Relaxed surfaces of N3Ti6Al2Sn2 (R-3m)

Miller indices refer to the conventional cell with roughly a = 3.0 Å, c = 70.5 Å. A slab's termination, or an adsorbate's site, needn't be the most stable one. Unless it was free, the lattice is the bulk crystal's, which may come from another functional.

A (0001) slab (2 Al, 3 N, 2 Sn and 6 Ti atoms), relaxed in r2SCAN:
13
Lattice="3.0356 0 0 -1.5178 2.6289 0 0 0 35.1696" pbc="T T F"
Sn 0 0 7.222
Ti 0 1.753 9.727
N 1.518 0.876 10.84
Ti 0 0 11.997
Al 0 1.753 14.217
Ti 0 0 16.439
N 1.518 0.876 17.585
Ti 0 1.753 18.73
Al 0 0 20.953
Ti 0 1.753 23.173
N 1.518 0.876 24.33
Ti 0 0 25.443
Sn 0 1.753 27.948

A (10-14) slab (8 Al, 12 N, 8 Sn and 24 Ti atoms), relaxed in r2SCAN:
52
Lattice="3.0356 0 0 0 23.7785 0 0 0 26.96" pbc="T T F"
Al 0 2.327 7.716
Ti 1.518 4.656 8.105
N 0 5.943 8.532
Ti 1.518 0.234 8.813
Sn 0 12.824 8.759
Ti 1.518 7.17 9.233
Sn 0 9.669 9.265
N 0 22.912 9.622
Al 1.518 2.729 10.117
Ti 1.518 15.019 10.073
Ti 0 5.057 10.509
N 0 16.266 10.637
Ti 1.518 22.015 10.699
N 1.518 6.387 11.126
Ti 0 0.642 11.206
Ti 1.518 17.439 11.417
Ti 0 7.666 11.801
Sn 1.518 12.903 11.83
Al 0 19.857 11.889
Sn 1.518 10.053 12.145
N 1.518 23.37 12.217
Al 0 3.146 12.585
Ti 0 15.291 12.597
Ti 1.518 5.524 13.003
N 1.518 16.585 13.274
Ti 0 22.376 13.252
Ti 1.518 1.015 13.708
N 0 6.806 13.686
Ti 0 17.867 13.957
Ti 1.518 8.1 14.363
Al 1.518 20.245 14.375
N 0 0.021 14.743
Sn 0 13.338 14.815
Al 1.518 3.534 15.071
Sn 0 10.488 15.13
Ti 1.518 15.725 15.159
Ti 0 5.952 15.543
N 0 17.004 15.834
Ti 1.518 22.749 15.754
Ti 0 1.376 16.261
N 1.518 7.125 16.323
Ti 1.518 18.334 16.451
Al 0 20.662 16.843
Ti 0 8.372 16.887
N 1.518 0.479 17.338
Sn 1.518 13.722 17.695
Ti 0 16.221 17.727
Ti 0 23.157 18.147
Sn 1.518 10.567 18.201
N 1.518 17.448 18.428
Ti 0 18.735 18.855
Al 1.518 21.064 19.244

A (10-11) slab (8 Al, 12 N, 8 Sn and 24 Ti atoms), relaxed in r2SCAN:
52
Lattice="3.0356 0 0 -1.5178 23.535 0 0 0 26.3348" pbc="T T F"
Sn 1.518 13.796 7.166
Al 0 3.283 7.721
Ti 1.518 5.553 8.363
Ti 1.518 1.084 8.575
Ti 0 15.736 8.808
N 0 6.783 8.928
N 1.518 23.435 9.259
N 1.518 16.865 9.54
Ti 1.518 7.922 9.757
Sn 0 10.313 10.086
Sn 0 13.274 10.143
Al 1.518 3.424 10.15
Ti 0 22.427 10.234
Ti 0 17.901 10.476
Ti 0 5.701 10.8
Ti 0 1.226 10.996
Al 1.518 20.188 11.216
Ti 1.518 15.575 11.326
N 1.518 6.968 11.561
N 1.518 0.072 11.887
N 0 16.764 12.181
Ti 0 8.173 12.394
Al 0 3.562 12.635
Ti 1.518 22.508 12.812
Ti 1.518 17.944 13.02
Sn 1.518 10.476 13.118
Sn 1.518 13.353 13.217
Ti 1.518 5.885 13.315
Ti 1.518 1.321 13.523
Al 0 20.266 13.699
Ti 0 15.655 13.941
N 0 7.064 14.154
N 0 0.221 14.448
N 1.518 16.861 14.774
Ti 1.518 8.254 15.009
Al 1.518 3.641 15.119
Ti 0 22.602 15.339
Ti 0 18.127 15.535
Ti 0 5.928 15.859
Ti 0 1.402 16.101
Sn 0 10.555 16.192
Sn 0 13.516 16.249
Al 1.518 20.405 16.185
Ti 1.518 15.907 16.577
N 1.518 6.964 16.795
N 1.518 0.394 17.076
N 0 17.045 17.406
Ti 0 8.092 17.527
Ti 1.518 22.745 17.76
Ti 1.518 18.275 17.971
Al 0 20.546 18.614
Sn 1.518 10.032 19.169

A (10-17) slab (10 Al, 15 N, 10 Sn and 30 Ti atoms), relaxed in r2SCAN with the first 31 atoms held:
65
Lattice="3.0356 0 0 -1.5178 24.3055 0 0 0 29.9661" pbc="T T F"
Ti 0 16.465 12.154
Al 0 1.488 12.438
Al 1.518 18.837 12.441
N 0 22.315 12.439
Ti 1.518 3.859 12.725
N 0 5.185 13.285
Sn 0 11.969 13.326
Ti 1.518 14.466 13.581
Ti 1.518 21.431 13.576
Ti 1.518 6.522 13.841
Ti 0 23.863 13.847
Sn 0 9.019 14.096
N 0 15.804 14.138
Ti 1.518 17.129 14.698
Al 1.518 2.151 14.982
Al 0 19.5 14.985
N 1.518 22.979 14.983
Ti 0 4.523 15.269
N 1.518 5.848 15.829
Sn 1.518 12.633 15.87
Ti 0 15.129 16.125
Ti 0 22.094 16.119
Ti 0 0.221 16.391
Ti 0 7.186 16.385
Sn 1.518 9.682 16.64
N 1.518 16.467 16.681
Ti 0 17.792 17.241
Al 0 2.815 17.525
Al 1.518 20.164 17.528
N 0 23.642 17.527
Ti 1.518 5.186 17.812
Al 0 0.192 7.649
Ti 1.518 2.525 7.867
N 0 3.838 8.181
Sn 0 7.575 8.519
Ti 1.518 5.084 8.807
Ti 0 22.573 8.979
N 1.518 21.572 9.907
Al 1.518 0.844 10.032
Ti 0 3.188 10.256
Sn 1.518 11.443 10.3
N 1.518 4.554 10.77
Ti 0 20.799 11.069
Sn 1.518 8.451 11.201
Ti 0 13.845 11.21
Ti 0 5.912 11.298
Ti 1.518 23.222 11.34
N 1.518 15.19 11.538
N 0 6.462 18.428
Ti 1.518 22.735 18.626
Ti 1.518 15.74 18.668
Ti 1.518 7.807 18.756
Sn 0 13.201 18.766
Ti 1.518 0.852 18.897
N 0 17.097 19.196
Sn 0 10.209 19.666
Ti 1.518 18.463 19.71
Al 0 20.807 19.935
N 0 0.08 20.059
Ti 0 23.384 20.988
Ti 0 16.568 21.159
Sn 1.518 14.077 21.447
N 1.518 17.813 21.785
Ti 0 19.126 22.099
Al 1.518 21.459 22.317

A (01-12) slab (8 Al, 12 N, 8 Sn and 24 Ti atoms), relaxed in r2SCAN:
52
Lattice="3.0356 0 0 0 23.5839 0 0 0 27.5817" pbc="T T F"
Sn 0 14.077 6.518
Ti 1.518 15.61 8.498
Al 0 3.104 8.767
Ti 1.518 0.816 9.344
Sn 1.518 12.899 9.445
N 0 16.64 9.369
Ti 1.518 5.275 9.694
N 0 23.143 9.878
N 0 6.423 10.411
Ti 1.518 17.555 10.415
Ti 1.518 22.02 10.723
Ti 0 15.158 10.956
Al 1.518 2.941 11.196
Ti 1.518 7.446 11.375
Al 0 19.7 11.438
Ti 0 0.657 11.766
Sn 0 9.746 12.047
N 1.518 16.188 11.957
Ti 0 5.12 12.133
Sn 0 12.631 12.436
N 1.518 22.986 12.508
Ti 0 17.243 12.941
N 1.518 6.282 13.051
Ti 0 21.784 13.296
Ti 1.518 14.841 13.537
Al 0 2.762 13.676
Al 1.518 19.455 13.905
Ti 0 7.376 14.045
Ti 1.518 0.432 14.286
N 0 15.934 14.531
Ti 1.518 4.973 14.641
Sn 1.518 9.585 15.146
N 0 22.814 15.074
Ti 1.518 17.096 15.449
Sn 1.518 12.471 15.535
N 0 6.028 15.625
Ti 1.518 21.559 15.815
Al 1.518 2.517 16.144
Ti 0 14.77 16.207
Al 0 19.276 16.386
Ti 1.518 7.059 16.626
Ti 0 0.196 16.859
Ti 0 4.661 17.167
N 1.518 15.793 17.17
N 1.518 22.658 17.703
Ti 0 16.941 17.888
Sn 0 9.318 18.136
N 1.518 5.576 18.213
Ti 0 21.401 18.237
Al 1.518 19.112 18.815
Ti 0 6.606 19.084
Sn 1.518 8.139 21.064

A (01-12) slab (12 Al, 18 N, 12 Sn and 36 Ti atoms), relaxed in r2SCAN:
78
Lattice="3.0356 0 0 0 23.5839 0 0 0 32.8251" pbc="T T F"
Sn 0 14.496 6.327
Ti 1.518 15.803 8.455
Al 0 3.028 8.798
Sn 1.518 13.07 9.249
Ti 1.518 0.773 9.423
N 0 16.788 9.371
Ti 1.518 5.19 9.704
N 0 23.103 9.966
N 0 6.336 10.406
Ti 1.518 17.659 10.449
Ti 1.518 21.995 10.817
Ti 0 15.274 10.931
Al 1.518 2.904 11.258
Ti 1.518 7.387 11.343
Al 0 19.718 11.557
Ti 0 0.638 11.842
Sn 0 9.745 11.803
N 1.518 16.271 11.964
Sn 0 12.701 12.13
Ti 0 5.086 12.167
N 1.518 22.978 12.604
Ti 0 17.289 12.992
N 1.518 6.24 13.054
Ti 0 21.78 13.38
Ti 1.518 14.888 13.525
Al 0 2.766 13.754
Ti 0 7.346 13.98
Al 1.518 19.453 14.029
Ti 1.518 0.446 14.377
N 0 15.941 14.564
Ti 1.518 4.992 14.719
Sn 1.518 9.585 14.787
Sn 1.518 12.461 15.081
N 0 22.802 15.153
Ti 1.518 17.029 15.537
N 0 6.101 15.656
Ti 1.518 21.565 15.904
Ti 0 14.641 16.185
Al 1.518 2.594 16.275
Al 0 19.232 16.55
Ti 1.518 7.185 16.64
Ti 0 0.261 16.921
N 1.518 15.725 17.169
Ti 0 4.796 17.288
Sn 0 9.365 17.744
N 1.518 22.608 17.672
Sn 0 12.24 18.038
Ti 0 16.834 18.106
N 1.518 5.885 18.261
Ti 0 21.38 18.448
Al 0 2.373 18.796
Ti 1.518 14.479 18.845
Al 1.518 19.06 19.071
Ti 0 6.937 19.3
Ti 1.518 0.046 19.445
Ti 1.518 4.537 19.833
N 0 15.586 19.771
N 0 22.431 20.221
Sn 1.518 9.125 20.695
Ti 1.518 16.74 20.658
N 0 5.554 20.861
Sn 1.518 12.081 21.022
Ti 1.518 21.187 20.983
Al 1.518 2.107 21.268
Ti 0 14.438 21.482
Al 0 18.922 21.567
Ti 1.518 6.551 21.894
Ti 0 23.414 22.009
Ti 0 4.166 22.376
N 1.518 15.489 22.419
N 1.518 22.306 22.859
Ti 0 16.636 23.121
Ti 0 21.053 23.402
N 1.518 5.038 23.454
Sn 0 8.755 23.576
Al 1.518 18.798 24.027
Ti 0 6.022 24.37
Sn 1.518 7.33 26.498

A (01-15) slab (8 Al, 12 N, 8 Sn and 24 Ti atoms), relaxed in r2SCAN with the first 30 atoms held:
52
Lattice="3.0356 0 0 1.5178 23.9234 0 0 0 29.6484" pbc="T T F"
Al 1.518 18.367 12.054
N 3.036 4.69 12.18
N 3.036 14.9 12.299
Al 1.518 1.223 12.425
Sn 1.518 11.294 12.519
Ti 1.518 22.8 12.88
Ti 1.518 5.663 13.253
Ti 1.518 15.862 13.37
N 3.036 21.516 13.532
Ti 3.036 3.247 13.694
Ti 3.036 13.445 13.811
Ti 1.518 20.232 14.184
Sn 3.036 7.815 14.545
Al 3.036 17.886 14.638
N 1.518 4.208 14.764
N 1.518 14.419 14.884
Al 3.036 0.741 15.01
Sn 3.036 10.812 15.103
Ti 3.036 22.318 15.464
Ti 3.036 5.182 15.837
Ti 3.036 15.38 15.954
N 1.518 21.034 16.116
Ti 1.518 2.765 16.278
Ti 1.518 12.964 16.396
Ti 3.036 19.751 16.769
Sn 1.518 7.333 17.129
Al 1.518 17.404 17.223
N 3.036 3.727 17.349
N 3.036 13.937 17.468
Al 1.518 0.26 17.594
Sn 1.518 13.234 6.678
Ti 3.036 14.609 8.784
Sn 3.036 11.821 9.465
N 1.518 15.548 9.736
Al 3.036 1.638 10.065
Ti 3.036 23.209 10.466
Ti 3.036 16.363 10.859
N 1.518 21.914 10.896
Ti 1.518 13.947 11.24
Ti 1.518 3.684 11.289
Ti 3.036 20.722 11.639
Ti 1.518 21.829 18.01
Ti 1.518 4.68 18.409
Ti 1.518 14.943 18.359
Ti 3.036 2.264 18.79
N 3.036 20.636 18.752
Ti 1.518 19.341 19.182
Al 3.036 16.989 19.584
N 1.518 3.079 19.912
Sn 3.036 6.806 20.183
Ti 3.036 4.018 20.864
Sn 1.518 5.393 22.97

A (1 0 -1 10) slab (10 Al, 15 N, 10 Sn and 30 Ti atoms), relaxed in r2SCAN with the first 37 atoms held:
65
Lattice="3.0356 0 0 0 25.0983 0 0 0 30.1891" pbc="T T F"
Sn 0 9.388 12.099
Ti 1.518 11.898 12.099
Ti 1.518 1.259 12.322
Al 0 23.969 12.277
N 0 13.285 12.517
N 1.518 20.509 12.631
N 0 2.634 12.745
Ti 1.518 14.66 12.94
Al 0 17.049 12.985
Ti 1.518 4.021 13.163
Sn 0 6.531 13.163
Ti 0 19.744 13.851
Ti 1.518 22.191 13.874
Sn 1.518 10.306 14.562
Ti 0 12.816 14.562
Al 1.518 24.887 14.74
Ti 0 2.177 14.786
N 1.518 14.203 14.981
N 0 21.427 15.095
N 1.518 3.552 15.208
Ti 0 15.578 15.403
Al 1.518 17.966 15.449
Ti 0 4.939 15.627
Sn 1.518 7.449 15.627
Ti 1.518 20.662 16.315
Ti 0 23.109 16.338
Sn 0 11.224 17.026
Ti 1.518 13.734 17.026
Al 0 0.706 17.204
Ti 1.518 3.095 17.249
N 0 15.121 17.444
N 1.518 22.345 17.558
N 0 4.47 17.672
Ti 1.518 16.496 17.867
Al 0 18.884 17.912
Ti 1.518 5.857 18.09
Sn 0 8.367 18.09
Al 0 22.176 7.637
Ti 1.518 24.518 7.622
N 0 0.758 7.798
Sn 0 4.523 7.853
Ti 1.518 2.057 8.296
Ti 1.518 20.404 9.161
Ti 0 0.317 9.93
Al 1.518 23.068 9.943
N 0 19.507 10.19
N 1.518 1.729 10.301
Sn 1.518 5.692 10.365
Ti 0 3.099 10.705
Ti 1.518 18.858 11.425
Ti 0 21.295 11.446
Ti 0 21.559 18.743
Ti 1.518 23.995 18.764
Ti 0 14.656 19.484
Sn 1.518 12.063 19.825
N 1.518 16.026 19.888
N 0 23.346 19.999
Al 1.518 19.785 20.246
Ti 0 17.438 20.259
Ti 1.518 22.45 21.028
Ti 1.518 15.698 21.893
Sn 0 13.232 22.337
N 0 16.997 22.391
Ti 1.518 18.335 22.567
Al 0 20.677 22.552
